Relaxed structures: Au2Ga2Sn

Films of Au2Ga2Sn with (0001) faces were cut to different thicknesses. Each has the bulk's composition, and bare surfaces. Indices refer to the conventional cell of the ordered crystal (P63/mmc). The in-plane lattice was held at the bulk's, and all atoms relaxed.

Au2Ga2Sn (P63/mmc), relaxed in r2SCAN+SOC (our DFT code):
{"group": "P6_3/mmc", "cell": {"a": 4.266, "c": 12.814}, "sites": [["Au", "4f", "1/3", "2/3", 0.137], ["Ga", "4f", "1/3", "2/3", 0.5651], ["Sn", "2b", 0, 0, 0.25]]}

Au2Ga2Sn (P63/mmc), relaxed in OFR2 (VASP):
{"group": "P6_3/mmc", "cell": {"a": 4.252, "c": 12.767}, "sites": [["Au", "4f", "1/3", "2/3", 0.137], ["Ga", "4f", "1/3", "2/3", 0.5655], ["Sn", "2b", 0, 0, 0.25]]}

The (0001) surface of Au2Ga2Sn (P63/mmc), 6.4 Å film, relaxed in r2SCAN (our DFT code):
5
Lattice="4.2803 0 0 -2.1401 3.7068 0 0 0 17.702" pbc="T T F"
Ga 2.14 1.236 6.523
Au 0 2.471 7.275
Sn 0 0 8.851
Au 0 2.471 10.427
Ga 2.14 1.236 11.179

The (0001) surface of Au2Ga2Sn (P63/mmc), 6.4 Å film, relaxed in PBEsol (our DFT code):
5
Lattice="4.2658 0 0 -2.1329 3.6943 0 0 0 17.702" pbc="T T F"
Ga 2.133 1.231 6.568
Au 0 2.463 7.306
Sn 0 0 8.851
Au 0 2.463 10.396
Ga 2.133 1.231 11.134

The (0001) surface of Au2Ga2Sn (P63/mmc), 6.4 Å film, relaxed in r2SCAN+SOC (our DFT code):
5
Lattice="4.2662 0 0 -2.1331 3.6947 0 0 0 17.702" pbc="T T F"
Ga 2.133 1.232 6.525
Au 0 2.463 7.28
Sn 0 0 8.851
Au 0 2.463 10.422
Ga 2.133 1.232 11.177

The (0001) surface of Au2Ga2Sn (P63/mmc), 12.8 Å film, relaxed in r2SCAN (our DFT code):
10
Lattice="4.2803 0 0 -2.1401 3.7068 0 0 0 24.0792" pbc="T T F"
Ga 2.14 1.236 6.553
Au 0 2.471 7.273
Sn 0 0 8.859
Au 0 2.471 10.287
Ga 2.14 1.236 11.207
Ga 0 2.471 12.872
Au 2.14 1.236 13.792
Sn 0 0 15.22
Au 2.14 1.236 16.806
Ga 0 2.471 17.526

The (0001) surface of Au2Ga2Sn (P63/mmc), 12.8 Å film, relaxed in PBEsol (our DFT code):
10
Lattice="4.2658 0 0 -2.1329 3.6943 0 0 0 24.0792" pbc="T T F"
Ga 2.133 1.231 6.628
Au 0 2.463 7.335
Sn 0 0 8.885
Au 0 2.463 10.29
Ga 2.133 1.231 11.209
Ga 0 2.463 12.87
Au 2.133 1.231 13.789
Sn 0 0 15.195
Au 2.133 1.231 16.744
Ga 0 2.463 17.451

The (0001) surface of Au2Ga2Sn (P63/mmc), 12.8 Å film, relaxed in r2SCAN+SOC (our DFT code):
10
Lattice="4.2662 0 0 -2.1331 3.6947 0 0 0 24.0792" pbc="T T F"
Ga 2.133 1.232 6.58
Au 0 2.463 7.302
Sn 0 0 8.868
Au 0 2.463 10.29
Ga 2.133 1.232 11.212
Ga 0 2.463 12.867
Au 2.133 1.232 13.79
Sn 0 0 15.211
Au 2.133 1.232 16.777
Ga 0 2.463 17.499

The (0001) surface of Au2Ga2Sn (P63/mmc), 12.8 Å film, relaxed in OFR2 (VASP):
10
Lattice="4.2519 0 0 -2.126 3.6823 0 0 0 24.0792" pbc="T T F"
Ga 2.126 1.227 6.581
Au 0 2.455 7.305
Sn 0 0 8.871
Au 0 2.455 10.293
Ga 2.126 1.227 11.209
Ga 0 2.455 12.87
Au 2.126 1.227 13.786
Sn 0 0 15.209
Au 2.126 1.227 16.774
Ga 0 2.455 17.499

The (0001) surface of Au2Ga2Sn (P63/mmc), 19.1 Å film, relaxed in r2SCAN (our DFT code):
15
Lattice="4.2803 0 0 -2.1401 3.7068 0 0 0 30.4563" pbc="T T F"
Ga 2.14 1.236 6.584
Au 0 2.471 7.295
Sn 0 0 8.87
Au 0 2.471 10.263
Ga 2.14 1.236 11.184
Ga 0 2.471 12.853
Au 2.14 1.236 13.776
Sn 0 0 15.228
Au 2.14 1.236 16.681
Ga 0 2.471 17.603
Ga 2.14 1.236 19.272
Au 0 2.471 20.194
Sn 0 0 21.586
Au 0 2.471 23.162
Ga 2.14 1.236 23.872

The (0001) surface of Au2Ga2Sn (P63/mmc), 19.1 Å film, relaxed in PBEsol (our DFT code):
15
Lattice="4.2658 0 0 -2.1329 3.6943 0 0 0 30.4563" pbc="T T F"
Ga 2.133 1.231 6.657
Au 0 2.463 7.357
Sn 0 0 8.903
Au 0 2.463 10.286
Ga 2.133 1.231 11.203
Ga 0 2.463 12.876
Au 2.133 1.231 13.792
Sn 0 0 15.228
Au 2.133 1.231 16.665
Ga 0 2.463 17.581
Ga 2.133 1.231 19.253
Au 0 2.463 20.17
Sn 0 0 21.554
Au 0 2.463 23.099
Ga 2.133 1.231 23.8

The (0001) surface of Au2Ga2Sn (P63/mmc), 19.1 Å film, relaxed in r2SCAN+SOC (our DFT code):
15
Lattice="4.2662 0 0 -2.1331 3.6947 0 0 0 30.4563" pbc="T T F"
Ga 2.133 1.232 6.595
Au 0 2.463 7.314
Sn 0 0 8.876
Au 0 2.463 10.271
Ga 2.133 1.232 11.195
Ga 0 2.463 12.857
Au 2.133 1.232 13.78
Sn 0 0 15.228
Au 2.133 1.232 16.677
Ga 0 2.463 17.599
Ga 2.133 1.232 19.261
Au 0 2.463 20.185
Sn 0 0 21.58
Au 0 2.463 23.142
Ga 2.133 1.232 23.862
